Relaxed point defects in Ho2O3 (C2/m)

Each is one defect in a periodic cell, named by the atoms that it adds and removes. Nearby atoms may have rearranged, and its site needn't be the most stable one. Unless it was free, the lattice is the bulk crystal's, which may come from another functional.

O in place of one Ho atom (Ho29O46, charge -5), loosely relaxed in r2SCAN:
75
Lattice="-5.4193 1.7288 -8.4094 1.5026 -6.9151 -8.4059 -6.9219 -8.6438 -0.0035" pbc="T T T"
Ho -8.463 -10.361 -15.666
Ho -4.632 -6.93 -15.312
O -9.656 -11.97 -14.355
O -4.795 -8.691 -13.987
O -4.793 -5.189 -13.99
O -7.192 -6.93 -13.736
O -7.409 -10.381 -13.643
Ho -9.725 -10.289 -12.787
Ho -2.844 -5.13 -12.792
Ho -6.442 -12.074 -12.512
Ho -6.512 -8.643 -12.527
Ho -6.511 -5.175 -12.548
O -1.991 -6.9 -11.661
O -8.724 -8.72 -11.627
O -9.236 -12.058 -11.433
O -4.557 -8.57 -11.258
O -4.553 -5.238 -11.311
O -4.467 -1.601 -11.34
O -6.789 -6.905 -10.948
O -6.668 -3.313 -10.855
O -6.729 -13.867 -10.84
O -6.671 -10.485 -10.848
Ho -4.52 -3.421 -10.089
Ho -4.557 -10.383 -10.018
Ho -11.565 -8.552 -9.983
Ho -4.957 -6.872 -9.722
Ho -7.894 -12.148 -9.648
Ho -0.929 -6.931 -9.648
Ho -7.879 -5.125 -9.611
Ho -7.769 -8.709 -9.541
O -9.809 -8.739 -8.716
O -3 -6.896 -8.739
O -2.915 -10.358 -8.628
O -5.369 -4.929 -8.606
O -2.942 -3.421 -8.61
O -5.396 -8.812 -8.541
O 1.323 -6.958 -8.511
O -9.808 -5.213 -8.526
O -5.476 -1.658 -8.467
O -5.251 -12.167 -8.355
O -7.67 -6.861 -8.448
O -7.739 -10.566 -8.257
O -0.962 -5.201 -8.255
O -0.992 -8.609 -8.178
O -7.887 -3.423 -8.176
Ho -2.968 -5.206 -7.265
Ho -3.009 -8.593 -7.234
Ho -9.458 -7.063 -7.231
Ho -2.77 -1.679 -7.175
Ho -6.084 -3.56 -6.948
Ho 0.627 -5.054 -6.759
Ho -6.229 -9.959 -6.731
O -8.152 -8.735 -6.567
O -4.053 -10.251 -6.053
O -4.063 0.009 -6.064
O -3.896 -6.885 -5.98
O -4.047 -3.573 -6.038
O -6.357 -11.896 -5.582
O -1.558 -5.116 -5.443
O -6.342 -5.031 -5.448
O -9.085 -6.681 -5.1
O -2.212 -1.929 -5.022
O -6.201 -9.068 -4.72
Ho -8.295 -8.628 -4.398
Ho -4.388 -5.211 -4.373
Ho -4.356 -1.746 -4.297
Ho -4.137 -8.619 -4.18
Ho -1.024 -3.416 -4.084
O -3.256 -6.749 -3.284
O -3.763 -3.48 -3.023
O -5.953 -5.319 -2.836
O -1.325 -1.709 -2.391
O -5.224 -8.53 -2.319
Ho -6.229 -6.94 -1.384
Ho -2.398 -3.431 -1.15

O in place of one Ho atom (Ho29O46, charge +2, atomic moments summing to 0.8 μB), loosely relaxed in r2SCAN:
75
Lattice="-5.4193 1.7288 -8.4094 1.5026 -6.9151 -8.4059 -6.9219 -8.6438 -0.0035" pbc="T T T"
Ho -8.378 -10.341 -15.671
Ho -4.609 -6.976 -15.272
O -9.306 -12.271 -14.233
O -5.075 -5.267 -14.115
O -4.925 -8.681 -13.967
O -7.379 -10.352 -13.669
O -7.493 -6.877 -13.617
O -8.703 -13.107 -13.177
Ho -9.695 -10.244 -12.722
Ho -6.634 -8.55 -12.589
Ho -6.45 -12.045 -12.518
Ho -6.48 -5.184 -12.526
O -9 -8.549 -11.587
O -1.751 -7.251 -11.498
O -4.628 -8.674 -11.314
O -4.571 -5.199 -11.299
O -4.466 -1.803 -11.311
O -8.176 -11.105 -11.152
O -6.899 -10.34 -10.929
O -6.768 -13.795 -10.834
O -6.843 -6.885 -10.782
O -6.835 -3.497 -10.796
Ho -11.623 -8.731 -10.017
Ho -4.708 -6.88 -10.035
Ho -4.723 -3.535 -9.976
Ho -4.715 -10.315 -9.847
Ho -7.928 -8.615 -9.584
Ho -7.949 -5.211 -9.566
Ho -0.882 -6.961 -9.432
Ho -7.647 -12.236 -9.316
O -2.982 -10.384 -8.667
O -9.909 -8.756 -8.736
O -2.947 -6.92 -8.697
O -2.884 -3.569 -8.726
O -9.994 -5.21 -8.526
O -5.517 -1.793 -8.509
O -5.473 -12.131 -8.442
O -5.433 -8.633 -8.41
O -12.256 -6.999 -8.38
O -5.457 -5.203 -8.425
O -7.804 -10.366 -8.23
O -7.937 -3.479 -8.182
O -0.97 -8.698 -8.146
O -7.985 -6.963 -8.132
O -0.911 -5.294 -7.997
Ho -3.013 -8.629 -7.251
Ho -10.054 -7.103 -7.343
Ho -2.912 -1.834 -7.283
Ho -2.994 -5.229 -7.227
Ho -6.118 -6.9 -6.952
Ho -6.175 -3.47 -6.909
Ho 0.854 -5.317 -6.816
Ho -6.326 -10.363 -6.67
O -4.092 -3.431 -6.063
O -4.005 -0.275 -6.143
O -4.175 -10.383 -5.996
O -4.09 -6.903 -6.05
O -6.347 -5.196 -5.564
O -6.245 -12.242 -5.524
O -6.405 -8.497 -5.515
O -1.533 -1.781 -5.431
O -8.938 -6.787 -5.333
O -2.031 -5.194 -5.177
Ho -4.44 -1.748 -4.381
Ho -4.348 -8.561 -4.325
Ho -4.299 -5.148 -4.301
Ho -8.054 -8.698 -4.056
Ho -1.126 -3.521 -4.137
O -3.514 -3.407 -3.226
O -3.904 -6.879 -2.955
O -6.109 -8.714 -2.906
O -6.082 -5.047 -2.883
O -1.39 -1.736 -2.438
Ho -6.061 -6.897 -1.692
Ho -2.457 -3.485 -1.2

O in place of one Ho atom (Ho29O46, charge -2, atomic moments summing to 0.8 μB), loosely relaxed in r2SCAN:
75
Lattice="-5.4193 1.7288 -8.4094 1.5026 -6.9151 -8.4059 -6.9219 -8.6438 -0.0035" pbc="T T T"
Ho -8.391 -10.367 -15.681
Ho -4.665 -6.949 -15.301
O -9.512 -12.115 -14.475
O -4.864 -8.675 -13.994
O -4.852 -5.227 -13.951
O -7.376 -6.872 -13.692
O -7.382 -10.396 -13.645
Ho -9.73 -10.329 -12.778
Ho -2.806 -5.172 -12.75
Ho -6.452 -12.106 -12.569
Ho -6.565 -8.636 -12.527
Ho -6.563 -5.154 -12.505
O -8.881 -8.648 -11.591
O -1.945 -6.894 -11.621
O -9.164 -12.059 -11.493
O -4.514 -1.611 -11.366
O -4.542 -8.501 -11.333
O -4.54 -5.24 -11.317
O -6.717 -3.332 -10.893
O -6.798 -13.779 -10.8
O -6.709 -10.399 -10.847
O -6.814 -6.9 -10.826
Ho -4.561 -10.295 -10.103
Ho -4.578 -3.423 -10.114
Ho -11.594 -8.564 -10.01
Ho -4.86 -6.867 -9.794
Ho -7.868 -12.045 -9.627
Ho -0.964 -6.89 -9.576
Ho -7.813 -8.601 -9.523
Ho -7.818 -5.178 -9.531
O -2.918 -10.393 -8.696
O -9.864 -8.596 -8.682
O -2.995 -6.876 -8.658
O -9.857 -5.175 -8.663
O -2.945 -3.396 -8.679
O -5.323 -8.82 -8.553
O -5.385 -4.948 -8.608
O 1.375 -6.909 -8.462
O -5.378 -1.645 -8.455
O -5.397 -12.079 -8.38
O -1 -8.633 -8.189
O -7.829 -6.889 -8.221
O -0.983 -5.135 -8.213
O -7.87 -3.424 -8.176
O -7.886 -10.353 -8.149
Ho -3.026 -8.67 -7.318
Ho -2.984 -5.111 -7.304
Ho -3.018 -1.683 -7.286
Ho -9.753 -6.89 -7.243
Ho -6.072 -10.349 -6.954
Ho 0.726 -5.24 -6.852
Ho -6.103 -3.573 -6.916
O -4.001 -10.361 -6.11
O -4.042 -3.447 -6.064
O -4.104 0.03 -6.076
O -3.961 -6.895 -5.932
O -6.331 -12.191 -5.606
O -6.286 -8.527 -5.503
O -6.255 -5.076 -5.442
O -1.853 -5.16 -5.345
O -8.946 -6.883 -5.167
O -2.059 -1.677 -5.24
O -6.289 -9.837 -4.793
Ho -4.331 -5.147 -4.305
Ho -4.323 -1.679 -4.347
Ho -4.272 -8.636 -4.246
Ho -1.053 -3.361 -4.19
Ho -8.119 -8.617 -4.082
O -3.402 -6.858 -3.215
O -3.702 -3.396 -3.095
O -5.977 -5.228 -2.858
O -5.89 -8.483 -2.75
O -1.353 -1.689 -2.396
Ho -6.246 -6.845 -1.471
Ho -2.407 -3.446 -1.207

O in place of one Ho atom (Ho29O46, charge -4, atomic moments summing to 0.9 μB), loosely relaxed in r2SCAN:
75
Lattice="-5.4193 1.7288 -8.4094 1.5026 -6.9151 -8.4059 -6.9219 -8.6438 -0.0035" pbc="T T T"
Ho -8.473 -10.398 -15.674
Ho -4.651 -6.92 -15.282
O -9.666 -11.944 -14.344
O -4.78 -8.695 -13.993
O -4.792 -5.178 -13.993
O -7.172 -6.936 -13.74
O -7.43 -10.38 -13.636
Ho -9.709 -10.283 -12.765
Ho -2.854 -5.126 -12.798
Ho -6.496 -5.173 -12.55
Ho -6.437 -12.07 -12.515
Ho -6.493 -8.662 -12.54
O -8.711 -8.686 -11.616
O -2.011 -6.9 -11.649
O -9.267 -12.062 -11.417
O -4.55 -8.586 -11.268
O -4.552 -5.258 -11.328
O -4.473 -1.602 -11.331
O -6.673 -10.49 -10.851
O -6.768 -6.911 -10.949
O -6.672 -3.335 -10.865
O -6.756 -13.855 -10.823
Ho -4.502 -3.451 -10.107
Ho -4.545 -10.398 -10.031
Ho -11.627 -8.638 -9.902
Ho -4.911 -6.89 -9.761
Ho -7.9 -12.147 -9.647
Ho -7.742 -8.701 -9.551
Ho -0.927 -6.93 -9.623
Ho -7.8 -5.132 -9.578
O -9.79 -8.706 -8.718
O -2.989 -6.89 -8.721
O -2.925 -10.381 -8.613
O -5.365 -8.822 -8.55
O -9.814 -5.268 -8.588
O -5.38 -4.941 -8.636
O -2.942 -3.408 -8.602
O 1.325 -6.979 -8.529
O -5.493 -1.662 -8.468
O -5.252 -12.201 -8.362
O -7.654 -6.88 -8.429
O -7.727 -10.558 -8.247
O -0.99 -8.626 -8.175
O -0.957 -5.192 -8.242
O -7.894 -3.443 -8.15
Ho -2.998 -8.598 -7.26
Ho -9.427 -7.065 -7.224
Ho -2.949 -5.201 -7.246
Ho -2.753 -1.678 -7.165
Ho -6.056 -3.557 -6.963
Ho -6.215 -9.948 -6.775
Ho 0.607 -5.013 -6.733
O -8.083 -8.727 -6.513
O -4.048 0.005 -6.078
O -4.079 -10.211 -6.024
O -3.839 -6.875 -5.954
O -4.022 -3.573 -6.021
O -6.359 -11.823 -5.563
O -1.507 -5.103 -5.445
O -6.333 -5 -5.439
O -9.1 -6.683 -5.08
O -2.196 -1.908 -5.015
O -6.205 -8.769 -4.79
Ho -4.408 -5.22 -4.357
Ho -8.355 -8.604 -4.332
Ho -4.351 -1.761 -4.297
Ho -4.032 -8.594 -4.226
Ho -1.032 -3.419 -4.065
O -3.297 -6.789 -3.216
O -3.778 -3.501 -3.014
O -5.969 -5.344 -2.831
O -5.553 -8.628 -2.635
O -1.35 -1.725 -2.384
Ho -6.238 -6.959 -1.396
Ho -2.418 -3.455 -1.138

Ho in place of one O atom (Ho31O44, charge +1), loosely relaxed in r2SCAN:
75
Lattice="-5.4193 1.7288 -8.4094 1.5026 -6.9151 -8.4059 -6.9219 -8.6438 -0.0035" pbc="T T T"
Ho -4.859 -7.091 -15.142
O -9.527 -12.076 -14.49
O -4.69 -5.215 -14.011
O -4.889 -8.88 -13.911
O -7.013 -6.939 -13.835
O -7.488 -10.49 -13.641
Ho -9.701 -10.412 -12.731
Ho -2.728 -5.219 -12.714
Ho -6.615 -8.707 -12.55
Ho -6.394 -5.213 -12.599
Ho -6.567 -12.099 -12.245
O -8.912 -8.633 -11.659
O -1.99 -6.955 -11.578
O -8.959 -12.114 -11.516
O -4.556 -8.609 -11.337
O -4.49 -5.215 -11.348
O -4.554 -1.81 -11.333
O -6.822 -6.857 -10.864
O -6.73 -13.793 -10.78
O -6.83 -10.345 -10.779
O -6.815 -3.58 -10.824
Ho -4.771 -10.282 -9.981
Ho -4.69 -6.902 -10.021
Ho -4.686 -3.51 -10.011
Ho -4.825 -0.127 -9.991
Ho -7.971 -5.205 -9.732
Ho -7.918 -8.59 -9.572
Ho -0.919 -6.934 -9.574
Ho -7.915 -12.087 -9.515
O -2.983 -10.264 -8.761
O -9.933 -8.695 -8.767
O -2.975 -6.933 -8.673
O -9.951 -5.256 -8.591
O -2.996 -3.444 -8.644
O -5.505 -8.617 -8.486
O -5.576 -1.897 -8.495
O -5.438 -11.964 -8.389
O -5.291 -5.225 -8.405
O -7.927 -10.333 -8.185
O -0.965 -8.683 -8.23
O -0.997 -5.18 -8.195
O -7.845 -6.837 -8.15
O -8.019 -3.591 -8.088
Ho -3.398 -11.906 -7.451
Ho -10.751 -7.154 -7.487
Ho -2.912 -8.616 -7.254
Ho -2.971 -5.196 -7.273
Ho -2.996 -1.726 -7.25
Ho -5.982 -6.978 -6.977
Ho -6.086 -3.511 -6.962
Ho -6.289 -10.305 -6.803
Ho 0.625 -5.129 -6.801
Ho -8.7 -5.388 -6.678
O -4.116 -10.243 -6.092
O -3.999 -6.925 -5.958
O -4.064 -3.548 -6.014
O -4.19 -0.203 -5.983
O -6.599 -5.295 -5.662
O -6.301 -12.022 -5.519
O -6.392 -8.56 -5.537
O -1.687 -5.233 -5.37
O -1.838 -1.747 -5.335
O -8.989 -6.882 -5.105
Ho -4.438 -8.674 -4.304
Ho -4.367 -5.189 -4.318
Ho -4.327 -1.788 -4.311
Ho -8.12 -8.663 -4.112
Ho -1.154 -3.474 -4.132
O -3.457 -3.54 -3.229
O -3.91 -6.942 -3.046
O -6.117 -8.753 -2.904
O -6.057 -5.073 -2.944
O -1.423 -1.808 -2.439
Ho -6.094 -6.932 -1.714
Ho -2.451 -3.527 -1.179

Ho in place of one O atom (Ho31O44, charge +3), loosely relaxed in r2SCAN:
75
Lattice="-5.4193 1.7288 -8.4094 1.5026 -6.9151 -8.4059 -6.9219 -8.6438 -0.0035" pbc="T T T"
Ho -8.366 -10.39 -15.618
Ho -4.642 -7.086 -15.168
O -9.526 -12.113 -14.445
O -4.731 -8.783 -13.851
O -4.739 -5.272 -13.929
O -7.113 -6.921 -13.721
O -7.33 -10.379 -13.601
Ho -2.741 -5.223 -13.066
Ho -9.653 -10.416 -12.694
Ho -6.593 -12.141 -12.51
Ho -6.46 -8.654 -12.516
Ho -6.405 -5.234 -12.548
O -8.777 -12.21 -11.658
O -1.832 -6.86 -11.621
O -9.193 -8.675 -11.401
O -4.47 -8.5 -11.278
O -4.471 -1.94 -11.298
O -4.244 -5.215 -11.165
O -6.826 -6.881 -10.86
O -6.836 -3.543 -10.873
O -6.758 -13.847 -10.736
O -6.69 -10.252 -10.726
Ho -2.233 -5.18 -10.245
Ho -4.452 -10.292 -10.077
Ho -11.387 -8.781 -10.101
Ho -4.847 -6.967 -9.819
Ho -4.859 -3.459 -9.82
Ho -7.891 -8.653 -9.577
Ho -7.929 -5.205 -9.597
Ho -7.321 -11.888 -9.358
Ho -0.474 -7.196 -9.429
O -2.844 -6.85 -8.785
O -2.851 -3.57 -8.781
O -2.935 -10.393 -8.57
O -9.847 -8.711 -8.619
O -9.889 -5.2 -8.613
O -5.387 -12.009 -8.377
O -5.42 -5.22 -8.365
O -5.259 -8.601 -8.322
O -0.866 -5.22 -8.253
O -5.305 -1.859 -8.313
O -7.819 -6.932 -8.209
O -7.841 -3.51 -8.151
O -0.902 -8.77 -8.117
O -7.81 -10.311 -8.035
Ho -9.832 -6.96 -7.336
Ho -2.93 -8.634 -7.227
Ho -2.958 -1.806 -7.237
Ho -2.879 -5.23 -7.129
Ho -5.983 -10.299 -6.818
Ho -6.152 -6.927 -6.801
Ho -6.127 -3.549 -6.801
Ho 0.676 -5.16 -6.718
O -3.986 -6.886 -5.981
O -3.984 -3.592 -5.998
O -4.046 -0.077 -6.035
O -3.959 -10.317 -5.937
O -6.226 -12.004 -5.489
O -6.291 -8.628 -5.488
O -6.334 -5.241 -5.488
O -1.488 -5.225 -5.408
O -8.812 -6.946 -5.326
O -1.959 -1.8 -5.166
Ho -4.346 -8.673 -4.256
Ho -4.424 -5.202 -4.251
Ho -4.217 -1.737 -4.26
Ho -8.072 -8.674 -4.133
Ho -1.002 -3.491 -4.116
O -3.889 -6.924 -2.985
O -3.819 -3.493 -2.972
O -6.109 -8.723 -2.89
O -6.141 -5.152 -2.892
O -1.277 -1.919 -2.346
Ho -6.03 -6.936 -1.68
Ho -2.484 -3.543 -1.158

Ho in place of one O atom (Ho31O44, charge +5), loosely relaxed in r2SCAN:
75
Lattice="-5.4193 1.7288 -8.4094 1.5026 -6.9151 -8.4059 -6.9219 -8.6438 -0.0035" pbc="T T T"
Ho -8.314 -10.336 -15.673
Ho -4.741 -6.954 -15.148
O -9.57 -11.835 -14.458
O -6.958 -10.401 -13.873
O -4.668 -8.73 -13.94
O -4.593 -5.151 -13.944
O -6.909 -6.912 -13.804
Ho -9.769 -10.339 -12.711
Ho -6.427 -8.677 -12.601
Ho -6.445 -5.161 -12.57
Ho -2.732 -5.173 -12.591
Ho -6.565 -12.141 -12.537
O -8.859 -12.06 -11.624
O -8.933 -8.658 -11.582
O -2.002 -6.91 -11.49
O -4.545 -8.579 -11.331
O -4.542 -5.174 -11.298
O -4.489 -1.717 -11.259
O -6.819 -3.394 -10.885
O -6.755 -13.836 -10.802
O -6.734 -10.401 -10.843
O -6.842 -6.918 -10.7
Ho -4.586 -10.357 -10.114
Ho -4.707 -6.901 -9.995
Ho -4.789 -3.458 -10.005
Ho -11.475 -8.622 -9.931
Ho -7.742 -8.739 -9.76
Ho -7.84 -5.085 -9.71
Ho -7.858 -12.09 -9.573
Ho -0.972 -6.919 -9.493
O -3.015 -3.628 -8.753
O -9.793 -5.212 -8.657
O -3.013 -10.323 -8.637
O -9.545 -8.208 -8.56
O -3.018 -6.959 -8.593
O -5.489 -12.068 -8.48
O -5.666 -8.583 -8.502
O -5.735 -5.296 -8.466
O -5.43 -15.534 -8.435
O -5.276 -1.712 -8.435
O -7.861 -3.381 -8.274
O -0.898 -8.664 -8.199
O -0.931 -5.184 -8.21
O -8.006 -10.364 -8.033
Ho -3.429 -2.087 -7.357
Ho -10.56 -6.665 -7.251
Ho -2.818 -8.674 -7.195
Ho -2.858 -5.253 -7.223
Ho -5.923 -10.407 -7.035
Ho -5.835 -6.922 -6.892
Ho 0.54 -5.042 -6.663
Ho -6.385 -3.606 -6.735
Ho -8.608 -8.738 -6.558
O -4.015 -0.08 -6.183
O -4.107 -3.674 -6.086
O -3.968 -10.284 -5.977
O -3.959 -6.986 -5.978
O -6.589 -8.637 -5.684
O -6.338 -11.867 -5.493
O -6.328 -5.385 -5.511
O -1.508 -5.148 -5.427
O -8.962 -6.971 -5.312
O -2.061 -1.659 -5.152
Ho -4.338 -5.195 -4.284
Ho -4.259 -1.688 -4.276
Ho -4.25 -8.65 -4.231
Ho -1.074 -3.387 -4.096
Ho -7.963 -8.634 -3.764
O -3.382 -6.898 -3.286
O -3.67 -3.444 -3.117
O -5.943 -8.598 -2.869
O -6.021 -5.219 -2.918
O -1.228 -1.699 -2.359
Ho -6.223 -6.831 -1.504
Ho -2.485 -3.413 -1.217

Ho in place of one O atom (Ho31O44, charge -1, atomic moments summing to 2.1 μB), loosely relaxed in r2SCAN:
75
Lattice="-5.4193 1.7288 -8.4094 1.5026 -6.9151 -8.4059 -6.9219 -8.6438 -0.0035" pbc="T T T"
Ho -8.369 -10.357 -15.594
Ho -4.633 -6.987 -15.279
O -9.514 -12.018 -14.507
O -4.906 -5.238 -14.044
O -4.827 -8.624 -13.892
O -7.142 -10.383 -13.733
O -7.409 -6.917 -13.642
Ho -2.764 -5.176 -13.093
Ho -9.846 -10.544 -12.633
Ho -6.515 -5.18 -12.577
Ho -6.539 -12.107 -12.486
Ho -6.541 -8.635 -12.523
O -8.637 -12.133 -11.627
O -1.787 -6.835 -11.615
O -9.042 -8.734 -11.535
O -4.543 -8.602 -11.254
O -4.614 -1.667 -11.29
O -6.901 -3.461 -10.857
O -6.689 -13.842 -10.757
O -6.72 -10.293 -10.754
O -6.882 -6.917 -10.846
Ho -2.734 -5.145 -10.399
Ho -4.602 -10.34 -10.017
Ho -11.588 -8.655 -9.998
Ho -4.95 -3.39 -9.9
Ho -4.962 -6.988 -9.835
Ho -7.932 -8.669 -9.61
Ho -7.916 -5.179 -9.603
Ho -7.599 -11.986 -9.471
Ho -0.713 -7.005 -9.472
O -2.956 -6.895 -8.802
O -2.954 -3.443 -8.823
O -9.893 -8.649 -8.675
O -2.974 -10.383 -8.618
O -9.883 -5.172 -8.645
O -5.499 -12.091 -8.447
O 1.455 -6.917 -8.44
O -5.345 -8.686 -8.311
O -5.518 -5.196 -8.253
O -5.411 -1.712 -8.34
O -7.858 -6.936 -8.225
O -1.012 -5.173 -8.178
O -7.875 -3.451 -8.194
O -7.883 -10.317 -8.103
O -0.988 -8.687 -8.111
Ho -3.035 -8.608 -7.274
Ho -9.879 -6.929 -7.323
Ho -3.024 -1.771 -7.261
Ho -3.067 -5.18 -7.247
Ho -6.109 -10.343 -6.831
Ho -6.243 -6.903 -6.753
Ho 0.719 -5.164 -6.843
Ho -6.224 -3.486 -6.774
O -4.097 -6.911 -6.074
O -4.091 -3.458 -6.064
O -4.056 -0.065 -6.101
O -4.053 -10.422 -6.006
O -6.405 -12.078 -5.558
O -6.3 -8.677 -5.486
O -8.704 -6.907 -5.374
O -6.274 -5.199 -5.449
O -1.971 -5.192 -5.267
O -1.959 -1.729 -5.218
Ho -4.282 -8.707 -4.303
Ho -4.292 -5.166 -4.305
Ho -4.314 -1.608 -4.261
Ho -8.071 -8.647 -4.103
Ho -1.142 -3.469 -4.125
O -3.694 -6.928 -3.101
O -3.66 -3.409 -3.102
O -6.029 -8.677 -2.89
O -6.022 -5.158 -2.876
O -1.364 -1.782 -2.334
Ho -6.104 -6.918 -1.643
Ho -2.511 -3.453 -1.175

Ho in place of one O atom (Ho31O44, charge -3), loosely relaxed in r2SCAN:
75
Lattice="-5.4193 1.7288 -8.4094 1.5026 -6.9151 -8.4059 -6.9219 -8.6438 -0.0035" pbc="T T T"
Ho -8.353 -10.341 -15.576
Ho -4.667 -6.973 -15.218
O -9.489 -12.004 -14.499
O -4.896 -5.144 -14.109
O -4.858 -8.67 -13.903
O -7.17 -10.385 -13.716
O -7.396 -6.9 -13.654
Ho -2.753 -5.19 -13.05
Ho -9.849 -10.583 -12.622
Ho -6.392 -5.182 -12.552
Ho -6.516 -12.103 -12.482
Ho -6.538 -8.621 -12.51
O -8.635 -12.185 -11.619
O -8.991 -8.756 -11.58
O -1.727 -6.815 -11.587
O -4.572 -8.719 -11.259
O -4.621 -1.642 -11.297
O -6.933 -6.903 -10.852
O -6.566 -13.832 -10.8
O -6.758 -10.318 -10.755
O -6.936 -3.477 -10.848
Ho -2.827 -5.173 -10.323
Ho -11.62 -8.668 -9.955
Ho -4.673 -10.35 -9.933
Ho -4.993 -6.996 -9.892
Ho -4.986 -3.372 -9.911
Ho -7.942 -8.681 -9.614
Ho -7.914 -5.178 -9.603
Ho -7.625 -12.032 -9.515
Ho -0.699 -6.965 -9.513
O -2.994 -6.915 -8.815
O -2.99 -3.443 -8.83
O -9.888 -8.633 -8.695
O -2.968 -10.381 -8.624
O -9.878 -5.155 -8.608
O -5.505 -12.077 -8.455
O -5.37 -8.718 -8.286
O -5.391 -1.68 -8.288
O -7.871 -6.946 -8.219
O -5.525 -5.208 -8.24
O -1 -5.178 -8.194
O -7.869 -3.433 -8.193
O -7.89 -10.342 -8.126
O -0.979 -8.658 -8.12
Ho -3.044 -8.584 -7.283
Ho -9.893 -6.933 -7.292
Ho -3.048 -1.779 -7.263
Ho -3.056 -5.181 -7.248
Ho 0.787 -5.14 -6.921
Ho -6.161 -10.35 -6.799
Ho -6.226 -6.902 -6.786
Ho -6.194 -3.49 -6.803
O -4.062 -0.065 -6.095
O -4.076 -10.416 -6.025
O -4.108 -6.929 -6.04
O -4.098 -3.445 -6.039
O -6.403 -12.114 -5.561
O -6.285 -8.667 -5.48
O -6.274 -5.204 -5.451
O -8.676 -6.91 -5.379
O -1.902 -1.715 -5.257
O -2.005 -5.208 -5.223
Ho -4.264 -8.707 -4.318
Ho -4.268 -5.139 -4.323
Ho -4.376 -1.547 -4.242
Ho -8.049 -8.641 -4.102
Ho -1.174 -3.464 -4.13
O -3.561 -3.384 -3.14
O -3.849 -6.933 -3.002
O -6.008 -8.741 -2.903
O -5.998 -5.098 -2.88
O -1.362 -1.782 -2.332
Ho -5.977 -6.923 -1.733
Ho -2.525 -3.43 -1.184
O -6.938 -8.639 -0.053

Ho in place of one O atom (Ho31O44, charge +2, atomic moments summing to 0.9 μB), loosely relaxed in r2SCAN:
75
Lattice="-5.4193 1.7288 -8.4094 1.5026 -6.9151 -8.4059 -6.9219 -8.6438 -0.0035" pbc="T T T"
Ho -4.887 -7.085 -15.124
O -9.527 -12.083 -14.493
O -4.687 -5.222 -13.996
O -4.875 -8.884 -13.913
O -6.995 -6.946 -13.845
O -7.491 -10.494 -13.634
Ho -9.698 -10.41 -12.719
Ho -2.733 -5.215 -12.71
Ho -6.615 -8.709 -12.551
Ho -6.395 -5.215 -12.599
Ho -6.576 -12.1 -12.227
O -8.929 -8.632 -11.648
O -1.998 -6.959 -11.592
O -8.965 -12.12 -11.509
O -4.562 -8.621 -11.34
O -4.497 -5.22 -11.348
O -4.558 -1.823 -11.34
O -6.831 -6.861 -10.861
O -6.722 -13.804 -10.78
O -6.839 -10.344 -10.787
O -6.819 -3.592 -10.826
Ho -4.787 -10.274 -9.971
Ho -4.686 -6.909 -10.031
Ho -4.679 -3.516 -10.018
Ho -4.81 -0.138 -10.029
Ho -7.97 -5.212 -9.728
Ho -7.924 -8.593 -9.572
Ho -0.936 -6.94 -9.591
Ho -7.918 -12.09 -9.509
O -2.986 -10.285 -8.763
O -9.952 -8.7 -8.761
O -2.983 -6.936 -8.673
O -9.966 -5.241 -8.591
O -2.998 -3.455 -8.64
O -5.514 -8.611 -8.486
O -5.584 -1.886 -8.506
O -5.437 -11.949 -8.386
O -5.306 -5.226 -8.413
O -7.927 -10.332 -8.192
O -0.965 -8.682 -8.237
O -0.98 -5.193 -8.208
O -7.873 -6.835 -8.123
O -8.017 -3.595 -8.08
Ho -10.701 -7.155 -7.471
Ho -3.418 -11.894 -7.439
Ho -2.912 -8.621 -7.26
Ho -2.957 -5.203 -7.272
Ho -2.986 -1.738 -7.249
Ho -5.974 -6.975 -6.987
Ho -6.062 -3.499 -6.975
Ho -6.312 -10.3 -6.785
Ho 0.604 -5.135 -6.767
Ho -8.688 -5.368 -6.651
O -4.118 -10.24 -6.093
O -3.993 -6.917 -5.951
O -4.056 -3.552 -6.008
O -4.187 -0.198 -6.015
O -6.608 -5.275 -5.673
O -6.286 -12.021 -5.513
O -6.381 -8.54 -5.532
O -1.628 -5.23 -5.403
O -1.809 -1.745 -5.35
O -8.99 -6.874 -5.113
Ho -4.432 -8.668 -4.302
Ho -4.378 -5.186 -4.312
Ho -4.327 -1.786 -4.306
Ho -8.115 -8.661 -4.118
Ho -1.152 -3.475 -4.139
O -3.456 -3.541 -3.236
O -3.935 -6.928 -3.029
O -6.114 -8.754 -2.907
O -6.062 -5.067 -2.935
O -1.419 -1.805 -2.444
Ho -6.084 -6.93 -1.721
Ho -2.443 -3.526 -1.18
